Relaxed surfaces of Ca3Ni4Si4 (Immm)

Miller indices refer to the conventional cell with roughly a = 4.0 Å, b = 4.0 Å, c = 22.9 Å. A slab's termination, or an adsorbate's site, needn't be the most stable one. Unless it was free, the lattice is the bulk crystal's, which may come from another functional.

A (101) slab (18 Ca, 24 Ni and 24 Si atoms), relaxed in r2SCAN:
66
Lattice="7.9543 0 0 -1.9886 11.6076 0 0 0 27.252" pbc="T T F"
Ca 5.966 11.414 7.53
Ca 2.001 3.616 8.231
Ca 5.955 3.63 8.227
Si 1.978 6.652 8.799
Si 5.977 6.691 8.803
Ni -0.004 5.667 9.01
Ni 3.982 5.701 8.999
Ni 5.958 8.985 9.035
Ni 1.995 8.915 9.071
Si 0.033 10.046 9.13
Si 3.943 10.065 9.138
Si 2.028 0.818 9.46
Si 5.925 0.831 9.454
Ni 0.002 1.914 9.614
Ni 3.975 1.95 9.793
Si -0.003 4.042 10.489
Si 3.98 4.1 10.504
Ni 1.98 5.271 10.735
Ni 5.974 5.286 10.722
Ca 0.007 7.635 11.013
Ca 3.97 7.636 11.019
Ca 1.988 10.868 11.448
Ca 5.967 10.877 11.474
Ca 1.99 2.5 12.122
Ca 5.964 2.501 12.122
Ni -0.002 4.848 12.632
Ni 3.978 4.86 12.655
Si 1.984 6.036 12.886
Si 5.97 6.04 12.875
Ni 1.988 8.273 13.263
Ni 5.966 8.271 13.27
Si -0.001 9.347 13.442
Si 3.978 9.347 13.444
Si 1.99 0.042 13.81
Si 5.965 0.042 13.808
Ni 0 1.116 13.989
Ni 3.977 1.117 13.982
Si 3.973 3.349 14.377
Si 0.005 3.352 14.366
Ni 1.99 4.54 14.621
Ni 5.965 4.529 14.597
Ca -0.002 6.888 15.13
Ca 3.979 6.887 15.13
Ca 1.988 10.12 15.778
Ca 5.967 10.128 15.804
Ca 1.981 1.754 16.239
Ca 5.973 1.752 16.233
Ni 0.009 4.118 16.517
Ni 3.969 4.103 16.53
Si 5.963 5.288 16.748
Si 1.992 5.346 16.763
Ni 5.968 7.439 17.459
Ni 1.987 7.474 17.638
Si -0.039 8.571 17.792
Si 4.018 8.558 17.798
Si -0.033 10.95 18.122
Si 4.012 10.931 18.114
Ni 3.984 0.403 18.217
Ni -0.007 0.474 18.181
Ni 1.992 3.722 18.242
Ni 5.961 3.687 18.253
Si 3.966 2.697 18.449
Si 0.01 2.737 18.453
Ca -0.012 5.773 19.021
Ca 3.988 5.759 19.025
Ca 1.988 9.582 19.722

A (101) slab (9 Ca, 12 Ni and 12 Si atoms), relaxed in r2SCAN with the first 11 atoms held:
33
Lattice="3.9772 0 0 -1.9886 11.6076 0 0 0 26.6488" pbc="T T F"
Ca 1.989 2.586 11.587
Ni 0 4.832 11.995
Si 1.989 5.966 12.201
Ni 1.989 8.225 12.61
Si 0 9.34 12.813
Si 1.989 0.048 13.233
Ni 0 1.164 13.435
Si 0 3.423 13.845
Ni 1.989 4.556 14.051
Ca 0 6.803 14.458
Ca 1.989 10.128 15.061
Ca 1.989 3.545 7.601
Si 1.989 6.667 8.157
Ni 0 5.668 8.346
Ni 1.989 8.96 8.407
Si 0 10.106 8.499
Si 1.989 0.804 8.911
Ni 0 1.913 9.191
Si 0 4.066 9.851
Ni 1.989 5.263 10.045
Ca 0 7.637 10.359
Ca 1.989 10.883 10.864
Ca 1.989 1.792 15.653
Ni 0 4.123 15.999
Si 1.989 5.321 16.199
Ni 1.989 7.472 16.927
Si 0 8.543 17.079
Si 0 10.98 17.46
Ni 0 0.448 17.574
Ni 1.989 3.713 17.707
Si 0 2.719 17.917
Ca 0 5.783 18.465
Ca 1.989 9.563 19.024

A (100) slab (15 Ca, 20 Ni and 20 Si atoms), relaxed in r2SCAN:
55
Lattice="3.9772 0 0 0 22.8423 0 0 0 23.3078" pbc="T T F"
Si 0 10.269 7.244
Si 0 12.573 7.244
Ni 1.989 9.11 7.332
Ni 1.989 13.732 7.332
Ca 0 0 7.609
Ca 1.989 3.708 7.585
Si 1.989 6.834 7.59
Si 1.989 16.008 7.59
Ca 1.989 19.134 7.585
Ni 0 5.914 7.991
Ni 0 16.928 7.991
Si 1.989 1.227 9.432
Ni 0 2.315 9.4
Ca 1.989 11.421 9.424
Ni 0 20.527 9.4
Si 1.989 21.615 9.432
Ca 0 8.221 9.515
Ca 0 14.622 9.515
Si 0 4.559 9.722
Ni 1.989 5.809 9.728
Ni 1.989 17.033 9.728
Si 0 18.283 9.722
Ca 0 0 11.654
Ca 1.989 3.296 11.654
Ni 0 5.762 11.654
Si 1.989 6.991 11.654
Ni 1.989 9.218 11.654
Si 0 10.267 11.654
Si 0 12.575 11.654
Ni 1.989 13.625 11.654
Si 1.989 15.851 11.654
Ni 0 17.08 11.654
Ca 1.989 19.546 11.654
Si 0 4.559 13.586
Ni 1.989 5.809 13.58
Ni 1.989 17.033 13.58
Si 0 18.283 13.586
Ca 0 8.221 13.793
Ca 0 14.622 13.793
Si 1.989 1.227 13.875
Ni 0 2.315 13.908
Ca 1.989 11.421 13.884
Ni 0 20.527 13.908
Si 1.989 21.615 13.875
Ni 0 5.914 15.317
Ni 0 16.928 15.317
Ca 0 0 15.699
Ca 1.989 3.708 15.723
Si 1.989 6.834 15.718
Si 1.989 16.008 15.718
Ca 1.989 19.134 15.723
Ni 1.989 9.11 15.976
Ni 1.989 13.732 15.976
Si 0 10.269 16.064
Si 0 12.573 16.064

A (103) slab (9 Ca, 12 Ni and 12 Si atoms), relaxed in r2SCAN:
33
Lattice="3.9772 0 0 -1.9886 13.0031 0 0 0 26.348" pbc="T T F"
Ca 1.989 1.314 7.682
Si 0 11.356 8.19
Ni 1.989 12.225 8.579
Ni 0 2.962 9.124
Si 1.989 3.965 9.249
Ca 1.989 9.15 9.352
Si 0 0.957 10.015
Ni 1.989 6.061 10.138
Ni 1.989 2.051 10.627
Si 0 7.052 10.554
Ca 0 11.969 11.125
Ca 0 4.189 11.661
Si 0 9.064 11.805
Ni 0 1.025 12.292
Ni 1.989 10.025 12.347
Si 1.989 2.087 12.906
Ca 1.989 7.06 13.174
Si 1.989 12.033 13.442
Ni 1.989 4.095 14.001
Ni 1.989 0.093 14.056
Si 0 5.057 14.543
Ca 0 9.931 14.687
Ca 0 2.152 15.223
Ni 1.989 12.07 15.721
Si 0 7.069 15.794
Ni 1.989 8.06 16.21
Si 1.989 0.16 16.333
Ca 1.989 4.971 16.996
Si 1.989 10.155 17.099
Ni 0 11.158 17.224
Ni 1.989 1.896 17.769
Si 0 2.764 18.158
Ca 1.989 12.807 18.666

A (107) slab (15 Ca, 20 Ni and 20 Si atoms), relaxed in r2SCAN:
55
Lattice="3.9772 0 0 -1.9886 18.4607 0 0 0 26.6318" pbc="T T F"
Ni 1.989 9.023 7.755
Ni 0 3.317 7.928
Si 0 14.387 7.881
Ca 0 6.529 8.093
Ca 1.989 12.036 8.081
Si 0 1.149 8.203
Ca 0 17.31 8.244
Si 0 9.647 8.399
Si 1.989 4.174 8.489
Ni 1.989 15.057 8.609
Ni 1.989 1.879 8.931
Ni 0 0.146 10.214
Ni 1.989 5.696 10.188
Si 0 11.071 10.309
Si 1.989 16.341 10.494
Ca 0 3.328 10.746
Ca 1.989 8.719 10.65
Ca 0 14.016 10.843
Si 1.989 0.935 11.069
Si 0 6.337 11.078
Ni 1.989 11.757 11.234
Ni 0 17.1 11.444
Ni 1.989 15.454 12.645
Ni 1.989 2.352 12.869
Si 0 7.821 12.896
Si 1.989 13.173 13.063
Ca 0 0.066 13.306
Ca 1.989 5.438 13.316
Ca 0 10.811 13.326
Si 0 16.164 13.569
Si 0 3.055 13.736
Ni 1.989 8.524 13.763
Ni 0 13.883 13.986
Ni 1.989 12.237 15.188
Ni 0 17.58 15.398
Si 0 4.539 15.553
Si 1.989 9.941 15.562
Ca 1.989 15.321 15.789
Ca 0 7.549 15.885
Ca 1.989 2.157 15.982
Si 0 12.996 16.137
Si 1.989 18.266 16.323
Ni 1.989 5.18 16.444
Ni 0 10.73 16.418
Ni 1.989 8.998 17.701
Ni 0 14.28 18.022
Si 1.989 6.702 18.143
Si 0 1.229 18.233
Si 0 9.727 18.429
Ca 1.989 12.027 18.387
Ca 0 4.347 18.538
Ca 0 17.301 18.55
Ni 0 7.559 18.704
Si 1.989 14.95 18.75
Ni 1.989 1.853 18.877

A (114) slab (15 Ca, 20 Ni and 20 Si atoms), relaxed in r2SCAN:
55
Lattice="5.7437 0 0 -2.6361 12.7819 0 0 0 26.8482" pbc="T T F"
Si 2.917 7.787 7.729
Si 4.067 4.058 7.778
Ca 1.223 5.122 7.954
Ca 0.031 8.851 8.183
Ni 1.496 11.576 8.334
Ni 4.217 6.151 8.431
Ca -1.518 12.675 8.465
Ni -0.435 2.438 8.616
Ni 2.684 2.528 8.632
Si 2.912 9.9 8.644
Si 3.944 0.804 9.221
Si 1.097 2.857 10.182
Si -0.212 6.537 10.234
Ni -1.503 10.342 10.439
Ca 3.991 3.958 10.763
Ca 2.66 7.576 10.81
Ni 2.471 1.149 10.972
Ni 5.372 1.194 10.996
Ca 1.308 11.207 11.06
Ni 1.113 4.926 11.161
Si -0.22 8.66 11.293
Si -1.609 12.282 11.631
Si 3.887 1.593 12.734
Si 2.507 5.284 12.931
Ni 1.139 9.023 13.108
Ca 1.009 2.721 13.262
Ca -0.354 6.34 13.424
Ni 2.675 12.689 13.405
Ni -0.275 12.774 13.444
Ca -1.716 9.96 13.586
Ni 3.898 3.658 13.74
Si 2.53 7.396 13.917
Si 1.149 11.087 14.115
Si 0.902 0.399 15.217
Si -0.487 4.021 15.555
Ni 3.923 7.754 15.687
Ca 3.728 1.473 15.788
Ni -0.336 11.487 15.852
Ni 2.565 11.532 15.877
Ca 2.376 5.104 16.038
Ca 1.045 8.723 16.085
Ni 0.796 2.339 16.409
Si -0.495 6.143 16.615
Si -1.804 9.824 16.666
Si 1.092 11.877 17.628
Si 2.125 2.781 18.204
Ni -0.272 10.243 18.233
Ni 2.353 10.153 18.216
Ca 0.811 0.006 18.383
Ni 0.82 6.53 18.417
Ni 3.54 1.105 18.514
Ca -0.738 3.83 18.666
Ca 3.813 7.559 18.895
Si 2.119 4.894 19.119
Si 0.969 8.623 19.07

A (105) slab (12 Ca, 16 Ni and 16 Si atoms), relaxed in r2SCAN with the first 14 atoms held:
44
Lattice="3.9772 0 0 -1.9886 15.4197 0 0 0 27.3608" pbc="T T F"
Si 0 2.02 12.122
Ni 1.989 11.262 12.113
Ca 1.989 14.416 12.177
Si 1.989 9.087 12.938
Si 0 12.115 12.887
Ca 0 6.787 13.649
Si 0 3.763 13.703
Ni 0 9.941 13.712
Ca 1.989 1.499 14.447
Ni 0 13.816 14.43
Ni 1.989 4.602 14.465
Ni 1.989 8.478 15.183
Ca 1.989 11.632 15.246
Si 1.989 14.655 15.191
Si 0 9.597 7.566
Ca 0 12.602 7.68
Ni 1.989 10.351 8.135
Ca 1.989 7.237 8.244
Ni 1.989 4.169 8.381
Si 0 4.887 8.918
Ca 0 1.746 9.108
Ni 1.989 13.922 9.39
Si 0 14.895 9.788
Si 1.989 11.752 9.884
Si 0 6.573 10.597
Ca 0 9.543 10.593
Ni 0 12.699 10.675
Ni 1.989 1.22 11.292
Ca 1.989 4.286 11.311
Ni 1.989 7.39 11.388
Si 1.989 6.296 15.976
Si 0 9.396 15.979
Ca 0 3.946 16.647
Ni 0 7.224 16.683
Si 0 0.883 16.888
Ni 1.989 1.719 17.584
Ni 0 10.978 17.61
Ca 0 14.04 17.591
Ni 1.989 5.757 18.216
Si 1.989 11.75 18.208
Ca 1.989 8.828 18.399
Si 1.989 3.551 18.903
Si 0 6.573 18.852
Ni 0 4.456 19.368
